Relaxed structures from a DFT study of interstitial Cu at the 90° Shockley partial in Si (Fd-3m)

They can include metastable forms and reference structures, such as a clean host or a free molecule. Learned potentials proposed many of the starting structures, and made any amorphous part.

The defect in the dipole's cell (CuSi576, charge -3), relaxed in r2SCAN:
577
Lattice="18.8602 -18.9094 0.0129 21.0645 18.9094 -0.0214 0 0 15.3992" pbc="T T T"
Si 19.634 -16.149 0.016
Si 21.823 -15.346 0.019
Si 15.056 -13.004 0.011
Si 21.732 -12.988 0.014
Si 17.277 -12.209 0.015
Si 23.917 -12.157 0.014
Si 10.549 -9.856 0.016
Si 17.244 -9.845 0.013
Si 23.889 -9.814 0.011
Si 19.467 -9.059 0.013
Si 19.492 -6.702 0.014
Si 26.114 -6.689 0.003
Si 8.259 -5.88 0.01
Si 15.057 -5.897 0.007
Si 21.714 -5.913 0.012
Si 28.328 -5.92 0.023
Si 21.81 -3.561 0.013
Si 28.372 -3.574 0.033
Si 15.159 -3.535 0.009
Si 3.677 -2.754 0.019
Si 17.424 -2.757 0.01
Si 24.032 -2.775 0.008
Si 17.736 -0.412 0.018
Si 1.076 0.397 0.026
Si 19.965 0.4 0.001
Si 20.271 2.745 0.012
Si 33.987 2.695 0
Si 7.342 2.794 0.002
Si 13.755 2.884 0.02
Si 22.515 3.545 0.012
Si 36.199 3.54 -0.003
Si 15.967 3.593 0.011
Si 16.025 5.93 0.012
Si 22.628 5.902 0.007
Si 29.367 5.883 0.03
Si 18.236 6.702 0.006
Si 24.868 6.683 0.008
Si 31.614 6.663 -0.005
Si 18.252 9.048 0.006
Si 24.898 9.049 0.004
Si 11.641 9.062 -0.008
Si 13.851 9.818 0.026
Si 20.46 9.846 -0.001
Si 27.129 9.836 0.015
Si 20.421 12.202 -0.005
Si 27.104 12.21 0.001
Si 16.022 12.925 -0.008
Si 22.629 12.996 -0.006
Si 22.533 15.355 -0.009
Si 18.101 16.131 -0.012
Si 30.589 -2.847 0.144
Si 3.344 -0.395 0.079
Si 7.631 0.43 0.072
Si 29.323 3.49 0.064
Si 13.823 12.151 0.056
Si 13.354 0.601 0.265
Si 31.118 -0.595 0.642
Si 11.141 0.612 1.26
Si 33.326 -0.611 1.653
Si 11.718 -3.431 1.808
Si 10.585 2.865 1.762
Si 16.309 -16.148 1.934
Si 18.512 -15.347 1.941
Si 18.412 -12.991 1.937
Si 25.022 -12.955 1.924
Si 13.887 -12.253 1.935
Si 20.619 -12.199 1.937
Si 13.883 -9.863 1.929
Si 20.582 -9.843 1.935
Si 27.18 -9.814 1.909
Si 16.119 -9.064 1.94
Si 29.4 -9.092 1.927
Si 9.424 -9.039 1.943
Si 22.79 -9.041 1.937
Si 29.39 -6.771 1.932
Si 16.151 -6.69 1.943
Si 22.811 -6.692 1.935
Si 9.43 -6.639 1.931
Si 18.393 -5.909 1.941
Si 25.027 -5.909 1.929
Si 11.677 -5.828 1.871
Si 25.108 -3.559 1.929
Si 4.834 -3.53 1.948
Si 18.497 -3.547 1.947
Si 33.741 -2.899 1.92
Si 20.74 -2.75 1.938
Si 14.047 -2.707 1.913
Si 21.001 -0.398 1.938
Si 27.549 -0.422 1.879
Si 23.248 0.397 1.896
Si 37.702 0.401 1.909
Si 16.981 2.747 1.942
Si 23.614 2.737 1.93
Si 4.074 2.764 1.933
Si 32.719 3.391 1.923
Si 19.205 3.542 1.939
Si 25.906 3.489 1.928
Si 6.227 3.611 1.906
Si 12.723 3.722 1.925
Si 32.715 5.804 1.916
Si 19.31 5.895 1.933
Si 25.988 5.867 1.923
Si 12.741 6.031 1.933
Si 14.959 6.729 1.938
Si 21.531 6.697 1.931
Si 8.342 6.771 1.864
Si 28.26 9.039 1.944
Si 14.956 9.057 1.946
Si 21.562 9.056 1.927
Si 17.158 9.837 1.932
Si 23.784 9.849 1.926
Si 17.118 12.178 1.929
Si 23.757 12.214 1.923
Si 19.308 12.985 1.922
Si 25.979 13.014 1.926
Si 19.208 15.336 1.912
Si 21.393 16.143 1.915
Si 21.076 18.503 1.924
Si 31.585 -6.009 2.015
Si 27.321 -2.78 1.953
Si 7.059 -2.703 1.957
Si 14.537 -0.383 2.011
Si 4.478 0.417 1.999
Si 16.748 0.397 1.968
Si 30.374 2.662 2.028
Si 28.239 6.648 1.966
Si 31.563 -3.683 2.076
Si 6.792 -0.336 2.108
Si 29.756 0.356 2.276
Si 11.244 -0.347 3.467
Si 34.243 0.333 3.666
Si 9.474 3.685 3.696
Si 26.081 -9.064 3.842
Si 12.765 -9.034 3.846
Si 12.783 -6.639 3.826
Si 10.658 -2.651 3.755
Si 24.265 -0.401 3.834
Si 36.557 -0.418 3.778
Si 1.098 0.406 3.844
Si 26.482 0.373 3.786
Si 33.973 2.701 3.822
Si 13.7 2.775 3.832
Si 36.198 3.529 3.832
Si 9.452 6.01 3.767
Si 24.876 6.686 3.845
Si 24.913 9.061 3.846
Si 20.415 12.192 3.846
Si 27.144 12.258 3.848
Si 22.621 12.988 3.845
Si 22.519 15.344 3.839
Si 18.1 16.144 3.834
Si 19.64 -16.145 3.866
Si 21.828 -15.34 3.869
Si 15.053 -13.013 3.856
Si 21.728 -12.99 3.863
Si 17.276 -12.216 3.861
Si 23.921 -12.19 3.859
Si 10.54 -9.872 3.862
Si 17.248 -9.852 3.86
Si 23.88 -9.847 3.858
Si 19.472 -9.06 3.86
Si 19.501 -6.701 3.861
Si 26.077 -6.736 3.853
Si 28.294 -6.031 3.853
Si 15.038 -5.876 3.866
Si 21.724 -5.902 3.86
Si 8.318 -5.803 3.864
Si 28.309 -3.721 3.859
Si 34.808 -3.613 3.874
Si 15.116 -3.503 3.874
Si 21.823 -3.547 3.859
Si 8.312 -3.389 3.855
Si 3.654 -2.762 3.863
Si 24.049 -2.755 3.852
Si 17.4 -2.746 3.873
Si 3.332 -0.401 3.869
Si 17.71 -0.4 3.936
Si 13.44 0.418 3.905
Si 19.962 0.397 3.896
Si 20.276 2.742 3.865
Si 26.978 2.699 3.884
Si 7.299 2.896 3.858
Si 15.917 3.544 3.863
Si 22.521 3.543 3.853
Si 29.35 5.825 3.913
Si 16.006 5.895 3.861
Si 22.635 5.904 3.852
Si 31.599 6.634 3.851
Si 18.221 6.681 3.857
Si 11.647 6.771 3.854
Si 18.245 9.03 3.853
Si 11.636 9.092 3.86
Si 13.856 9.813 3.876
Si 20.451 9.836 3.852
Si 27.147 9.87 3.858
Si 13.833 12.137 3.904
Si 16.014 12.952 3.859
Si 30.446 -2.859 4.007
Si 29.312 3.427 3.979
Si 7.708 0.606 4.124
Si 29.882 -0.603 4.5
Si 9.914 0.606 5.125
Si 27.677 -0.605 5.527
Si 10.452 2.851 5.629
Si 11.707 -3.442 5.74
Si 33.406 -0.43 5.703
Si 37.688 0.393 5.7
Si 8.356 6.752 5.717
Si 21.096 18.511 5.74
Si 16.29 -16.156 5.783
Si 18.499 -15.357 5.79
Si 18.404 -12.998 5.789
Si 25.021 -12.94 5.798
Si 13.927 -12.212 5.782
Si 20.614 -12.206 5.789
Si 13.901 -9.837 5.77
Si 20.576 -9.85 5.788
Si 27.188 -9.824 5.762
Si 16.134 -9.053 5.783
Si 22.784 -9.054 5.783
Si 29.395 -9.061 5.795
Si 9.423 -9.048 5.789
Si 16.163 -6.688 5.781
Si 22.8 -6.707 5.786
Si 29.384 -6.737 5.802
Si 9.43 -6.65 5.785
Si 31.592 -5.998 5.836
Si 18.404 -5.908 5.785
Si 25.012 -5.934 5.779
Si 11.671 -5.837 5.763
Si 18.512 -3.552 5.786
Si 25.069 -3.597 5.783
Si 4.819 -3.544 5.78
Si 27.282 -2.889 5.771
Si 33.692 -2.795 5.776
Si 7.03 -2.705 5.771
Si 14.008 -2.703 5.823
Si 20.757 -2.749 5.787
Si 21.05 -0.403 5.802
Si 4.319 0.411 5.821
Si 23.282 0.409 5.786
Si 16.971 2.741 5.791
Si 4.078 2.776 5.782
Si 23.6 2.754 5.787
Si 19.198 3.538 5.785
Si 25.868 3.534 5.784
Si 32.845 3.503 5.783
Si 6.236 3.634 5.801
Si 12.669 3.577 5.758
Si 12.709 5.924 5.765
Si 19.31 5.893 5.782
Si 25.974 5.898 5.78
Si 32.771 5.877 5.772
Si 14.925 6.685 5.784
Si 21.533 6.691 5.777
Si 28.224 6.67 5.808
Si 14.94 9.024 5.794
Si 21.563 9.05 5.775
Si 28.255 9.053 5.786
Si 17.148 9.81 5.775
Si 23.785 9.84 5.772
Si 17.119 12.153 5.769
Si 23.753 12.203 5.766
Si 19.304 12.985 5.768
Si 25.971 13.003 5.769
Si 19.212 15.343 5.76
Si 21.4 16.147 5.764
Si 31.561 -3.672 5.88
Si 6.529 -0.37 5.883
Si 16.582 0.405 5.856
Si 30.621 2.679 5.887
Si 14.268 -0.345 5.953
Si 31.216 0.365 6.15
Si 9.817 -0.37 7.313
Si 26.757 0.339 7.549
Si 10.412 -2.679 7.597
Si 34.504 0.368 7.597
Si 9.469 3.676 7.589
Si 9.443 6 7.644
Si 19.637 -16.147 7.716
Si 21.825 -15.345 7.718
Si 15.061 -12.999 7.713
Si 21.733 -12.988 7.714
Si 17.282 -12.204 7.716
Si 23.918 -12.157 7.714
Si 10.54 -9.868 7.716
Si 17.249 -9.84 7.713
Si 23.89 -9.814 7.711
Si 12.772 -9.056 7.698
Si 19.474 -9.051 7.713
Si 26.098 -9.032 7.688
Si 12.803 -6.674 7.675
Si 19.502 -6.692 7.715
Si 26.113 -6.691 7.705
Si 8.259 -5.879 7.709
Si 15.053 -5.902 7.707
Si 21.728 -5.897 7.713
Si 28.327 -5.925 7.725
Si 28.367 -3.578 7.736
Si 34.803 -3.637 7.675
Si 8.188 -3.505 7.698
Si 15.158 -3.54 7.708
Si 21.832 -3.538 7.716
Si 3.678 -2.752 7.718
Si 17.422 -2.757 7.71
Si 24.067 -2.745 7.709
Si 17.74 -0.414 7.719
Si 24.436 -0.404 7.651
Si 36.716 -0.412 7.658
Si 1.079 0.399 7.726
Si 19.971 0.401 7.705
Si 20.274 2.745 7.711
Si 27.015 2.699 7.671
Si 34.003 2.704 7.713
Si 7.342 2.794 7.702
Si 13.753 2.883 7.721
Si 29.322 3.437 7.747
Si 22.514 3.549 7.713
Si 36.214 3.545 7.702
Si 15.965 3.594 7.711
Si 29.355 5.833 7.72
Si 16.025 5.93 7.711
Si 22.629 5.905 7.707
Si 31.6 6.642 7.699
Si 11.649 6.739 7.685
Si 18.236 6.702 7.705
Si 24.867 6.689 7.707
Si 18.253 9.048 7.703
Si 11.64 9.064 7.693
Si 24.898 9.053 7.702
Si 13.851 9.815 7.718
Si 20.46 9.847 7.699
Si 27.129 9.84 7.711
Si 13.824 12.146 7.744
Si 20.422 12.202 7.694
Si 27.104 12.213 7.699
Si 16.018 12.936 7.684
Si 22.63 12.996 7.693
Si 22.535 15.355 7.69
Si 18.099 16.132 7.682
Si 30.586 -2.857 7.846
Si 3.346 -0.394 7.779
Si 7.631 0.431 7.772
Si 13.349 0.6 7.965
Si 31.126 -0.609 8.336
Si 11.139 0.614 8.959
Si 33.325 -0.613 9.354
Si 11.718 -3.431 9.506
Si 10.583 2.866 9.462
Si 16.316 -16.148 9.638
Si 18.518 -15.345 9.641
Si 18.415 -12.989 9.638
Si 25.022 -12.955 9.625
Si 13.886 -12.258 9.636
Si 20.622 -12.196 9.637
Si 13.882 -9.866 9.63
Si 20.587 -9.839 9.635
Si 27.18 -9.815 9.61
Si 16.119 -9.065 9.64
Si 29.398 -9.091 9.629
Si 9.424 -9.039 9.642
Si 22.795 -9.035 9.637
Si 29.387 -6.769 9.638
Si 16.153 -6.691 9.642
Si 22.819 -6.684 9.637
Si 9.43 -6.639 9.629
Si 18.396 -5.908 9.64
Si 25.036 -5.897 9.632
Si 11.677 -5.828 9.569
Si 4.834 -3.529 9.647
Si 18.503 -3.546 9.644
Si 25.126 -3.544 9.638
Si 33.745 -2.903 9.618
Si 14.046 -2.707 9.61
Si 20.75 -2.748 9.639
Si 21.043 -0.399 9.623
Si 27.597 -0.41 9.599
Si 23.312 0.397 9.582
Si 37.704 0.401 9.608
Si 16.983 2.748 9.64
Si 23.626 2.744 9.625
Si 4.074 2.764 9.633
Si 32.72 3.384 9.632
Si 19.206 3.544 9.637
Si 25.91 3.503 9.621
Si 6.227 3.611 9.607
Si 12.721 3.723 9.624
Si 32.713 5.799 9.621
Si 19.311 5.896 9.631
Si 25.99 5.876 9.621
Si 12.74 6.032 9.633
Si 14.958 6.731 9.636
Si 21.532 6.698 9.631
Si 8.341 6.771 9.565
Si 28.263 9.038 9.634
Si 14.955 9.06 9.644
Si 21.562 9.057 9.627
Si 17.157 9.837 9.626
Si 23.785 9.85 9.625
Si 17.118 12.179 9.621
Si 23.757 12.214 9.622
Si 19.308 12.986 9.619
Si 25.979 13.014 9.625
Si 19.207 15.337 9.609
Si 21.393 16.143 9.612
Si 21.076 18.503 9.621
Si 31.591 -6.033 9.705
Si 27.346 -2.769 9.668
Si 7.058 -2.703 9.656
Si 14.536 -0.383 9.708
Si 4.477 0.417 9.7
Si 16.747 0.398 9.665
Si 30.371 2.656 9.733
Si 28.245 6.644 9.656
Si 31.58 -3.716 9.758
Si 6.792 -0.336 9.808
Si 29.805 0.346 9.998
Si 11.242 -0.346 11.165
Si 34.239 0.324 11.376
Si 9.473 3.685 11.397
Si 26.083 -9.058 11.543
Si 12.768 -9.031 11.546
Si 12.784 -6.636 11.524
Si 10.658 -2.65 11.453
Si 24.296 -0.403 11.542
Si 36.554 -0.419 11.476
Si 1.097 0.405 11.544
Si 26.506 0.391 11.499
Si 33.97 2.691 11.53
Si 13.7 2.776 11.53
Si 36.193 3.522 11.532
Si 9.451 6.01 11.467
Si 24.88 6.688 11.546
Si 18.244 9.032 11.55
Si 24.913 9.062 11.546
Si 20.413 12.193 11.546
Si 27.145 12.256 11.545
Si 22.62 12.987 11.544
Si 22.516 15.343 11.538
Si 18.103 16.143 11.531
Si 19.641 -16.145 11.567
Si 21.828 -15.339 11.57
Si 15.051 -13.019 11.557
Si 21.729 -12.988 11.563
Si 17.274 -12.219 11.56
Si 23.922 -12.188 11.559
Si 10.544 -9.867 11.562
Si 17.248 -9.853 11.56
Si 23.883 -9.843 11.558
Si 19.472 -9.061 11.56
Si 19.503 -6.702 11.56
Si 26.083 -6.727 11.557
Si 28.297 -6.014 11.56
Si 15.04 -5.874 11.564
Si 21.726 -5.901 11.561
Si 8.319 -5.802 11.563
Si 28.337 -3.702 11.577
Si 34.818 -3.63 11.565
Si 15.117 -3.501 11.571
Si 21.83 -3.548 11.56
Si 8.312 -3.388 11.554
Si 3.653 -2.763 11.563
Si 24.057 -2.752 11.56
Si 17.403 -2.747 11.568
Si 3.331 -0.402 11.569
Si 17.72 -0.402 11.624
Si 13.439 0.419 11.6
Si 19.98 0.394 11.577
Si 20.283 2.742 11.559
Si 26.982 2.71 11.581
Si 7.298 2.896 11.558
Si 15.917 3.546 11.56
Si 22.528 3.54 11.553
Si 29.358 5.843 11.604
Si 16.004 5.898 11.56
Si 22.639 5.902 11.552
Si 31.603 6.643 11.552
Si 18.221 6.682 11.554
Si 11.646 6.771 11.554
Si 11.636 9.092 11.56
Si 13.857 9.811 11.577
Si 20.45 9.836 11.552
Si 27.148 9.867 11.553
Si 13.835 12.134 11.606
Si 16.019 12.941 11.553
Si 30.502 -2.891 11.691
Si 29.303 3.452 11.671
Si 7.708 0.605 11.824
Si 29.955 -0.654 12.172
Si 9.913 0.606 12.825
Si 27.743 -0.53 13.243
Si 10.452 2.851 13.328
Si 11.708 -3.438 13.439
Si 33.423 -0.476 13.407
Si 37.683 0.39 13.4
Si 8.356 6.752 13.417
Si 21.092 18.51 13.44
Si 16.287 -16.159 13.483
Si 18.496 -15.359 13.49
Si 18.403 -12.999 13.489
Si 25.02 -12.94 13.497
Si 13.924 -12.212 13.481
Si 20.613 -12.206 13.489
Si 13.902 -9.837 13.47
Si 20.577 -9.849 13.487
Si 27.188 -9.823 13.462
Si 16.134 -9.053 13.482
Si 22.785 -9.05 13.482
Si 29.396 -9.06 13.495
Si 9.425 -9.044 13.488
Si 16.164 -6.687 13.479
Si 22.805 -6.702 13.487
Si 29.388 -6.736 13.503
Si 9.431 -6.646 13.484
Si 31.597 -6.004 13.543
Si 18.403 -5.909 13.483
Si 25.018 -5.917 13.481
Si 11.674 -5.834 13.463
Si 18.51 -3.552 13.482
Si 25.093 -3.577 13.488
Si 4.818 -3.547 13.479
Si 20.754 -2.752 13.483
Si 27.308 -2.836 13.481
Si 33.724 -2.822 13.478
Si 7.028 -2.706 13.47
Si 14.011 -2.7 13.52
Si 21.045 -0.404 13.494
Si 4.318 0.41 13.52
Si 16.589 0.404 13.548
Si 23.273 0.4 13.482
Si 16.971 2.742 13.487
Si 23.604 2.746 13.488
Si 4.078 2.776 13.482
Si 19.202 3.537 13.481
Si 25.867 3.534 13.48
Si 32.821 3.496 13.475
Si 6.236 3.634 13.501
Si 12.67 3.577 13.457
Si 12.709 5.924 13.464
Si 19.309 5.894 13.479
Si 25.98 5.898 13.482
Si 32.771 5.879 13.471
Si 14.925 6.687 13.486
Si 21.533 6.689 13.476
Si 28.23 6.679 13.505
Si 14.939 9.027 13.499
Si 21.562 9.048 13.474
Si 28.256 9.057 13.485
Si 17.148 9.808 13.476
Si 23.785 9.837 13.473
Si 17.119 12.149 13.47
Si 23.752 12.201 13.467
Si 19.303 12.985 13.469
Si 25.971 12.998 13.469
Si 19.21 15.342 13.461
Si 21.398 16.146 13.464
Si 31.586 -3.682 13.589
Si 6.528 -0.371 13.583
Si 14.271 -0.342 13.647
Si 30.57 2.672 13.581
Si 31.228 0.364 13.848
Cu 28.83 1.197 14.508
Si 9.817 -0.371 15.013
Si 10.411 -2.68 15.297
Si 26.628 0.321 15.261
Si 34.5 0.362 15.291
Si 9.47 3.676 15.288
Si 9.443 5.999 15.343
Si 12.778 -9.047 15.397
Si 26.097 -9.03 15.387
Si 12.807 -6.667 15.375
Si 34.81 -3.652 15.386
Si 8.188 -3.506 15.398
Si 24.329 -0.446 15.385
Si 36.711 -0.414 15.361
Si 27.009 2.699 15.366
Si 11.65 6.738 15.384
